Relaxed structures from a DFT study of these cases:
- the reaction RuO4 → RuO2* + O* + O* (in which further bonds part too) on bare TiN(100)
- RuO4 adsorbed on bare TiN(100)

They can include metastable forms and reference structures, such as a clean host or a free molecule. Learned potentials proposed many of the starting structures, and made any amorphous part.

A slab (N52O4RuTi52), relaxed in r2SCAN+rVV10 with the first 52 atoms held:
109
Lattice="10.77 0 0 0 10.77 0 0 0 25" pbc="T T F"
N 0 0 6
Ti 2.071 0.414 6
N 4.142 0.828 6
Ti 6.214 1.243 6
N 8.285 1.657 6
Ti 10.356 2.071 6
N 1.657 2.485 6
Ti 3.728 2.9 6
N 5.799 3.314 6
Ti 7.87 3.728 6
N 9.942 4.142 6
Ti 1.243 4.557 6
N 3.314 4.971 6
Ti 5.385 5.385 6
N 7.456 5.799 6
Ti 9.527 6.214 6
N 0.828 6.628 6
Ti 2.9 7.042 6
N 4.971 7.456 6
Ti 7.042 7.87 6
N 9.113 8.285 6
Ti 0.414 8.699 6
N 2.485 9.113 6
Ti 4.557 9.527 6
N 6.628 9.942 6
Ti 8.699 10.356 6
Ti 0 0 8.112
N 2.071 0.414 8.112
Ti 4.142 0.828 8.112
N 6.214 1.243 8.112
Ti 8.285 1.657 8.112
N 10.356 2.071 8.112
Ti 1.657 2.485 8.112
N 3.728 2.9 8.112
Ti 5.799 3.314 8.112
N 7.87 3.728 8.112
Ti 9.942 4.142 8.112
N 1.243 4.557 8.112
Ti 3.314 4.971 8.112
N 5.385 5.385 8.112
Ti 7.456 5.799 8.112
N 9.527 6.214 8.112
Ti 0.828 6.628 8.112
N 2.9 7.042 8.112
Ti 4.971 7.456 8.112
N 7.042 7.87 8.112
Ti 9.113 8.285 8.112
N 0.414 8.699 8.112
Ti 2.485 9.113 8.112
N 4.557 9.527 8.112
Ti 6.628 9.942 8.112
N 8.699 10.356 8.112
N 0 0 10.232
Ti 2.069 0.423 10.224
Ti 6.206 1.279 10.217
N 8.28 1.664 10.244
Ti 10.347 2.069 10.225
N 1.664 2.49 10.244
Ti 3.76 2.951 10.219
N 5.798 3.318 10.237
Ti 7.819 3.76 10.219
Ti 1.279 4.564 10.217
N 3.318 4.973 10.237
N 7.451 5.798 10.237
Ti 9.491 6.206 10.217
Ti 2.951 7.01 10.219
N 4.972 7.451 10.236
Ti 7.01 7.819 10.219
N 9.106 8.28 10.244
Ti 0.423 8.701 10.225
N 2.49 9.106 10.244
Ti 4.564 9.491 10.217
Ti 8.701 10.347 10.225
N 4.142 0.83 10.253
N 9.94 4.143 10.253
Ti 5.385 5.385 10.348
N 0.83 6.628 10.253
N 6.628 9.94 10.253
Ti 0 0 12.232
Ti 4.129 0.826 12.233
Ti 8.302 1.647 12.232
Ti 1.647 2.468 12.232
Ti 9.944 4.13 12.233
Ti 0.826 6.641 12.233
Ti 9.123 8.302 12.232
Ti 2.468 9.123 12.232
Ti 6.64 9.944 12.233
N 3.708 2.866 12.318
N 7.904 3.708 12.318
N 5.385 5.384 12.32
N 2.866 7.062 12.317
N 7.062 7.904 12.317
N 2.072 0.416 12.38
N 6.215 1.228 12.357
N 10.354 2.072 12.38
N 1.228 4.555 12.356
N 9.542 6.215 12.356
N 0.416 8.698 12.38
N 4.555 9.542 12.356
N 8.698 10.354 12.38
Ti 5.814 3.25 12.701
Ti 3.251 4.956 12.702
Ti 7.519 5.814 12.702
Ti 4.956 7.518 12.702
Ru 5.382 5.392 14.301
O 5.788 3.386 14.427
O 3.378 4.984 14.429
O 7.388 5.794 14.428
O 4.978 7.396 14.43

A slab (N52O4RuTi52), relaxed in r2SCAN+rVV10 with the first 52 atoms held:
109
Lattice="10.77 0 0 0 10.77 0 0 0 25" pbc="T T F"
N 0 0 6
Ti 2.071 0.414 6
N 4.142 0.828 6
Ti 6.214 1.243 6
N 8.285 1.657 6
Ti 10.356 2.071 6
N 1.657 2.485 6
Ti 3.728 2.9 6
N 5.799 3.314 6
Ti 7.87 3.728 6
N 9.942 4.142 6
Ti 1.243 4.557 6
N 3.314 4.971 6
Ti 5.385 5.385 6
N 7.456 5.799 6
Ti 9.527 6.214 6
N 0.828 6.628 6
Ti 2.9 7.042 6
N 4.971 7.456 6
Ti 7.042 7.87 6
N 9.113 8.285 6
Ti 0.414 8.699 6
N 2.485 9.113 6
Ti 4.557 9.527 6
N 6.628 9.942 6
Ti 8.699 10.356 6
Ti 0 0 8.112
N 2.071 0.414 8.112
Ti 4.142 0.828 8.112
N 6.214 1.243 8.112
Ti 8.285 1.657 8.112
N 10.356 2.071 8.112
Ti 1.657 2.485 8.112
N 3.728 2.9 8.112
Ti 5.799 3.314 8.112
N 7.87 3.728 8.112
Ti 9.942 4.142 8.112
N 1.243 4.557 8.112
Ti 3.314 4.971 8.112
N 5.385 5.385 8.112
Ti 7.456 5.799 8.112
N 9.527 6.214 8.112
Ti 0.828 6.628 8.112
N 2.9 7.042 8.112
Ti 4.971 7.456 8.112
N 7.042 7.87 8.112
Ti 9.113 8.285 8.112
N 0.414 8.699 8.112
Ti 2.485 9.113 8.112
N 4.557 9.527 8.112
Ti 6.628 9.942 8.112
N 8.699 10.356 8.112
N 10.765 0.007 10.244
Ti 2.062 0.412 10.225
N 4.15 0.834 10.244
Ti 6.245 1.294 10.219
N 8.283 1.661 10.236
Ti 10.304 2.103 10.219
Ti 3.765 2.907 10.217
N 5.804 3.316 10.236
N 9.937 4.141 10.237
Ti 1.207 4.549 10.217
Ti 5.436 5.353 10.219
N 7.458 5.795 10.236
Ti 9.496 6.162 10.219
N 0.821 6.623 10.244
Ti 2.908 7.044 10.225
N 4.976 7.449 10.244
Ti 7.049 7.834 10.217
Ti 0.416 8.69 10.225
N 2.485 9.113 10.232
Ti 4.555 9.536 10.225
Ti 8.691 10.392 10.217
N 1.655 2.486 10.253
Ti 7.87 3.728 10.342
N 3.316 4.971 10.253
N 9.113 8.283 10.253
N 6.628 9.943 10.253
Ti 4.133 0.812 12.232
Ti 1.659 2.472 12.233
Ti 3.312 4.983 12.233
Ti 0.838 6.646 12.232
Ti 4.954 7.466 12.232
Ti 9.125 8.286 12.233
Ti 2.485 9.113 12.232
Ti 6.615 9.939 12.233
Ti 0.016 10.76 12.232
N 6.193 1.209 12.317
N 10.389 2.051 12.318
N 7.872 3.728 12.319
N 5.351 5.405 12.317
N 9.547 6.247 12.318
N 2.07 0.415 12.38
N 3.713 2.898 12.356
N 1.257 4.558 12.357
N 2.901 7.041 12.38
N 7.04 7.885 12.356
N 0.413 8.697 12.38
N 4.558 9.529 12.38
N 8.701 10.341 12.356
Ti 8.298 1.596 12.702
Ti 5.74 3.3 12.704
Ti 10.006 4.157 12.7
Ti 7.441 5.86 12.702
Ru 7.858 3.727 14.302
O 8.268 1.724 14.429
O 5.856 3.323 14.433
O 9.864 4.132 14.425
O 7.459 5.732 14.43

A slab (N52O4RuTi52), relaxed in r2SCAN+rVV10 with the first 52 atoms held:
109
Lattice="10.77 0 0 0 10.77 0 0 0 25" pbc="T T F"
N 0 0 6
Ti 2.071 0.414 6
N 4.142 0.828 6
Ti 6.214 1.243 6
N 8.285 1.657 6
Ti 10.356 2.071 6
N 1.657 2.485 6
Ti 3.728 2.9 6
N 5.799 3.314 6
Ti 7.87 3.728 6
N 9.942 4.142 6
Ti 1.243 4.557 6
N 3.314 4.971 6
Ti 5.385 5.385 6
N 7.456 5.799 6
Ti 9.527 6.214 6
N 0.828 6.628 6
Ti 2.9 7.042 6
N 4.971 7.456 6
Ti 7.042 7.87 6
N 9.113 8.285 6
Ti 0.414 8.699 6
N 2.485 9.113 6
Ti 4.557 9.527 6
N 6.628 9.942 6
Ti 8.699 10.356 6
Ti 0 0 8.112
N 2.071 0.414 8.112
Ti 4.142 0.828 8.112
N 6.214 1.243 8.112
Ti 8.285 1.657 8.112
N 10.356 2.071 8.112
Ti 1.657 2.485 8.112
N 3.728 2.9 8.112
Ti 5.799 3.314 8.112
N 7.87 3.728 8.112
Ti 9.942 4.142 8.112
N 1.243 4.557 8.112
Ti 3.314 4.971 8.112
N 5.385 5.385 8.112
Ti 7.456 5.799 8.112
N 9.527 6.214 8.112
Ti 0.828 6.628 8.112
N 2.9 7.042 8.112
Ti 4.971 7.456 8.112
N 7.042 7.87 8.112
Ti 9.113 8.285 8.112
N 0.414 8.699 8.112
Ti 2.485 9.113 8.112
N 4.557 9.527 8.112
Ti 6.628 9.942 8.112
N 8.699 10.356 8.112
Ti 2.04 0.363 10.219
N 4.135 0.823 10.244
Ti 6.222 1.245 10.225
N 8.29 1.65 10.244
Ti 10.363 2.035 10.217
Ti 3.73 2.891 10.224
N 5.799 3.314 10.232
Ti 7.869 3.737 10.225
Ti 1.235 4.593 10.217
N 3.309 4.978 10.244
Ti 5.376 5.383 10.225
N 7.463 5.804 10.244
Ti 9.559 6.265 10.219
N 0.827 6.632 10.236
Ti 2.848 7.074 10.219
Ti 7.078 7.878 10.217
N 9.118 8.286 10.236
N 2.481 9.111 10.237
Ti 4.521 9.52 10.217
Ti 8.75 10.324 10.219
N 0.002 10.765 10.237
N 1.657 2.484 10.253
N 9.942 4.144 10.253
N 4.969 7.456 10.253
Ti 0.414 8.699 10.342
N 6.63 9.941 10.253
Ti 4.152 0.846 12.231
Ti 8.268 1.667 12.232
Ti 1.669 2.487 12.233
Ti 5.799 3.314 12.232
Ti 9.929 4.14 12.233
Ti 3.33 4.961 12.232
Ti 7.447 5.783 12.232
Ti 4.973 7.443 12.233
Ti 6.626 9.954 12.233
N 2.091 0.448 12.318
N 9.507 6.18 12.317
N 2.933 7.022 12.318
N 0.416 8.699 12.32
N 8.665 10.376 12.317
N 6.215 1.242 12.38
N 10.354 2.086 12.356
N 3.727 2.898 12.38
N 7.872 3.73 12.38
N 1.244 4.542 12.356
N 5.383 5.386 12.38
N 7.027 7.869 12.355
N 4.571 9.529 12.356
Ti 10.755 0.061 12.702
Ti 0.842 6.567 12.702
Ti 9.053 8.271 12.703
Ti 2.548 9.127 12.701
Ru 0.406 8.696 14.303
O 0.814 6.692 14.429
O 9.172 8.292 14.431
O 2.412 9.101 14.427
O 0.005 10.702 14.429

A slab (N52O4RuTi52), relaxed in r2SCAN+rVV10 with the first 52 atoms held:
109
Lattice="10.77 0 0 0 10.77 0 0 0 25" pbc="T T F"
N 0 0 6
Ti 2.071 0.414 6
N 4.142 0.828 6
Ti 6.214 1.243 6
N 8.285 1.657 6
Ti 10.356 2.071 6
N 1.657 2.485 6
Ti 3.728 2.9 6
N 5.799 3.314 6
Ti 7.87 3.728 6
N 9.942 4.142 6
Ti 1.243 4.557 6
N 3.314 4.971 6
Ti 5.385 5.385 6
N 7.456 5.799 6
Ti 9.527 6.214 6
N 0.828 6.628 6
Ti 2.9 7.042 6
N 4.971 7.456 6
Ti 7.042 7.87 6
N 9.113 8.285 6
Ti 0.414 8.699 6
N 2.485 9.113 6
Ti 4.557 9.527 6
N 6.628 9.942 6
Ti 8.699 10.356 6
Ti 0 0 8.112
N 2.071 0.414 8.112
Ti 4.142 0.828 8.112
N 6.214 1.243 8.112
Ti 8.285 1.657 8.112
N 10.356 2.071 8.112
Ti 1.657 2.485 8.112
N 3.728 2.9 8.112
Ti 5.799 3.314 8.112
N 7.87 3.728 8.112
Ti 9.942 4.142 8.112
N 1.243 4.557 8.112
Ti 3.314 4.971 8.112
N 5.385 5.385 8.112
Ti 7.456 5.799 8.112
N 9.527 6.214 8.112
Ti 0.828 6.628 8.112
N 2.9 7.042 8.112
Ti 4.971 7.456 8.112
N 7.042 7.87 8.112
Ti 9.113 8.285 8.112
N 0.414 8.699 8.112
Ti 2.485 9.113 8.112
N 4.557 9.527 8.112
Ti 6.628 9.942 8.112
N 8.699 10.356 8.112
Ti 2.073 0.406 10.225
N 4.142 0.828 10.232
Ti 6.212 1.252 10.225
Ti 10.349 2.107 10.217
N 1.652 2.493 10.244
Ti 3.719 2.898 10.224
N 5.806 3.319 10.244
Ti 7.902 3.78 10.219
N 9.94 4.147 10.236
Ti 1.191 4.588 10.219
Ti 5.421 5.392 10.217
N 7.461 5.801 10.236
N 0.824 6.626 10.237
Ti 2.864 7.035 10.217
Ti 7.093 7.839 10.219
N 9.115 8.28 10.237
Ti 0.383 8.647 10.219
N 2.478 9.108 10.244
Ti 4.565 9.529 10.225
N 6.633 9.934 10.244
Ti 8.706 10.32 10.217
N 8.285 1.659 10.253
N 3.312 4.971 10.253
Ti 9.527 6.213 10.346
N 4.973 7.456 10.253
N 0 10.768 10.253
Ti 0.013 0.002 12.233
Ti 4.142 0.829 12.232
Ti 8.272 1.655 12.233
Ti 1.674 2.476 12.232
Ti 5.79 3.297 12.232
Ti 3.316 4.958 12.233
Ti 4.969 7.468 12.233
Ti 2.495 9.131 12.232
Ti 6.61 9.951 12.232
N 7.85 3.694 12.317
N 1.276 4.536 12.318
N 9.529 6.215 12.32
N 7.008 7.89 12.317
N 0.434 8.733 12.318
N 2.07 0.413 12.38
N 6.215 1.244 12.38
N 10.358 2.056 12.356
N 3.727 2.901 12.38
N 5.37 5.383 12.355
N 2.914 7.044 12.357
N 4.558 9.527 12.38
N 8.697 10.371 12.357
Ti 9.955 4.08 12.702
Ti 7.396 5.785 12.703
Ti 0.893 6.642 12.701
Ti 9.098 8.348 12.701
Ru 9.516 6.206 14.301
O 9.926 4.204 14.43
O 7.513 5.804 14.432
O 0.753 6.613 14.426
O 9.117 8.213 14.427

A slab (N52O4RuTi52), relaxed in r2SCAN+rVV10 with the first 52 atoms held:
109
Lattice="10.77 0 0 0 10.77 0 0 0 25" pbc="T T F"
N 0 0 6
Ti 2.071 0.414 6
N 4.142 0.828 6
Ti 6.214 1.243 6
N 8.285 1.657 6
Ti 10.356 2.071 6
N 1.657 2.485 6
Ti 3.728 2.9 6
N 5.799 3.314 6
Ti 7.87 3.728 6
N 9.942 4.142 6
Ti 1.243 4.557 6
N 3.314 4.971 6
Ti 5.385 5.385 6
N 7.456 5.799 6
Ti 9.527 6.214 6
N 0.828 6.628 6
Ti 2.9 7.042 6
N 4.971 7.456 6
Ti 7.042 7.87 6
N 9.113 8.285 6
Ti 0.414 8.699 6
N 2.485 9.113 6
Ti 4.557 9.527 6
N 6.628 9.942 6
Ti 8.699 10.356 6
Ti 0 0 8.112
N 2.071 0.414 8.112
Ti 4.142 0.828 8.112
N 6.214 1.243 8.112
Ti 8.285 1.657 8.112
N 10.356 2.071 8.112
Ti 1.657 2.485 8.112
N 3.728 2.9 8.112
Ti 5.799 3.314 8.112
N 7.87 3.728 8.112
Ti 9.942 4.142 8.112
N 1.243 4.557 8.112
Ti 3.314 4.971 8.112
N 5.385 5.385 8.112
Ti 7.456 5.799 8.112
N 9.527 6.214 8.112
Ti 0.828 6.628 8.112
N 2.9 7.042 8.112
Ti 4.971 7.456 8.112
N 7.042 7.87 8.112
Ti 9.113 8.285 8.112
N 0.414 8.699 8.112
Ti 2.485 9.113 8.112
N 4.557 9.527 8.112
Ti 6.628 9.942 8.112
N 8.699 10.356 8.112
Ti 2.039 0.362 10.219
N 4.135 0.824 10.244
Ti 6.222 1.245 10.224
N 8.29 1.65 10.244
Ti 10.363 2.035 10.217
Ti 3.73 2.891 10.224
N 5.799 3.314 10.232
Ti 7.868 3.737 10.224
Ti 1.236 4.593 10.217
N 3.309 4.978 10.244
Ti 5.376 5.383 10.225
N 7.463 5.804 10.244
Ti 9.559 6.265 10.219
N 0.827 6.632 10.236
Ti 2.848 7.074 10.219
Ti 7.078 7.877 10.217
N 9.118 8.286 10.237
N 2.481 9.111 10.236
Ti 4.52 9.52 10.217
Ti 8.751 10.324 10.219
N 0.002 10.766 10.236
N 1.657 2.484 10.253
N 9.942 4.144 10.253
N 4.969 7.456 10.253
N 6.629 9.941 10.253
Ti 0.414 8.699 10.35
Ti 4.152 0.845 12.232
Ti 8.267 1.667 12.232
Ti 1.67 2.488 12.233
Ti 5.799 3.314 12.232
Ti 9.929 4.14 12.233
Ti 3.332 4.961 12.232
Ti 7.447 5.782 12.232
Ti 4.973 7.444 12.233
Ti 6.626 9.955 12.233
N 2.092 0.448 12.318
N 9.508 6.18 12.318
N 2.934 7.022 12.318
N 0.413 8.699 12.32
N 8.665 10.376 12.318
N 6.215 1.242 12.38
N 10.354 2.086 12.357
N 3.727 2.898 12.38
N 7.871 3.73 12.38
N 1.245 4.542 12.357
N 5.384 5.386 12.38
N 7.027 7.869 12.357
N 4.571 9.529 12.356
Ti 10.756 0.064 12.703
Ti 0.843 6.564 12.704
Ti 9.049 8.27 12.702
Ti 2.548 9.127 12.704
Ru 0.421 8.7 14.302
O 0.821 6.694 14.431
O 9.185 8.293 14.427
O 2.425 9.105 14.432
O 0.013 10.704 14.43

A slab (N52O4RuTi52), relaxed in r2SCAN+rVV10 with the first 52 atoms held:
109
Lattice="10.77 0 0 0 10.77 0 0 0 25" pbc="T T F"
N 0 0 6
Ti 2.071 0.414 6
N 4.142 0.828 6
Ti 6.214 1.243 6
N 8.285 1.657 6
Ti 10.356 2.071 6
N 1.657 2.485 6
Ti 3.728 2.9 6
N 5.799 3.314 6
Ti 7.87 3.728 6
N 9.942 4.142 6
Ti 1.243 4.557 6
N 3.314 4.971 6
Ti 5.385 5.385 6
N 7.456 5.799 6
Ti 9.527 6.214 6
N 0.828 6.628 6
Ti 2.9 7.042 6
N 4.971 7.456 6
Ti 7.042 7.87 6
N 9.113 8.285 6
Ti 0.414 8.699 6
N 2.485 9.113 6
Ti 4.557 9.527 6
N 6.628 9.942 6
Ti 8.699 10.356 6
Ti 0 0 8.112
N 2.071 0.414 8.112
Ti 4.142 0.828 8.112
N 6.214 1.243 8.112
Ti 8.285 1.657 8.112
N 10.356 2.071 8.112
Ti 1.657 2.485 8.112
N 3.728 2.9 8.112
Ti 5.799 3.314 8.112
N 7.87 3.728 8.112
Ti 9.942 4.142 8.112
N 1.243 4.557 8.112
Ti 3.314 4.971 8.112
N 5.385 5.385 8.112
Ti 7.456 5.799 8.112
N 9.527 6.214 8.112
Ti 0.828 6.628 8.112
N 2.9 7.042 8.112
Ti 4.971 7.456 8.112
N 7.042 7.87 8.112
Ti 9.113 8.285 8.112
N 0.414 8.699 8.112
Ti 2.485 9.113 8.112
N 4.557 9.527 8.112
Ti 6.628 9.942 8.112
N 8.699 10.356 8.112
Ti 2.029 0.404 10.223
N 4.131 0.83 10.242
Ti 6.233 1.217 10.2
Ti 10.342 2.023 10.225
N 1.646 2.479 10.242
Ti 3.72 2.903 10.225
N 5.794 3.319 10.235
Ti 7.869 3.712 10.23
N 9.937 4.131 10.25
Ti 1.237 4.545 10.228
N 3.31 4.976 10.238
Ti 5.382 5.41 10.227
N 7.455 5.805 10.245
Ti 9.521 6.233 10.207
N 0.83 6.63 10.244
Ti 2.906 7.051 10.234
Ti 7.059 7.912 10.238
N 9.12 8.268 10.241
Ti 0.39 8.725 10.216
Ti 4.596 9.54 10.247
Ti 8.721 10.325 10.232
N 0.002 10.765 10.246
N 8.282 1.646 10.286
N 4.982 7.474 10.254
N 2.49 9.117 10.253
N 6.642 9.95 10.307
Ti 4.136 0.833 12.226
N 6.113 1.308 12.225
Ti 1.645 2.484 12.235
Ti 5.777 3.331 12.22
Ti 9.932 4.134 12.237
Ti 3.314 4.982 12.235
Ti 7.446 5.776 12.232
Ti 0.85 6.608 12.229
Ti 2.471 9.116 12.239
N 8.774 10.274 12.19
N 9.537 6.184 12.342
Ti 4.989 7.497 12.252
N 7.034 7.863 12.334
N 0.462 8.678 12.307
N 2.058 0.412 12.38
Ti 8.254 1.669 12.386
N 10.335 2.075 12.355
N 3.71 2.909 12.379
N 7.858 3.721 12.405
N 1.239 4.551 12.384
N 5.383 5.401 12.383
N 2.906 7.052 12.39
N 4.585 9.56 12.414
Ti 9.137 8.203 12.553
Ti 6.74 10.089 12.609
Ti 10.725 10.762 12.693
O 7.513 0.576 14.002
O 9.154 8.317 14.333
O 10.259 10.735 14.398
Ru 8.505 10.009 14.961
O 8.026 9.941 16.541
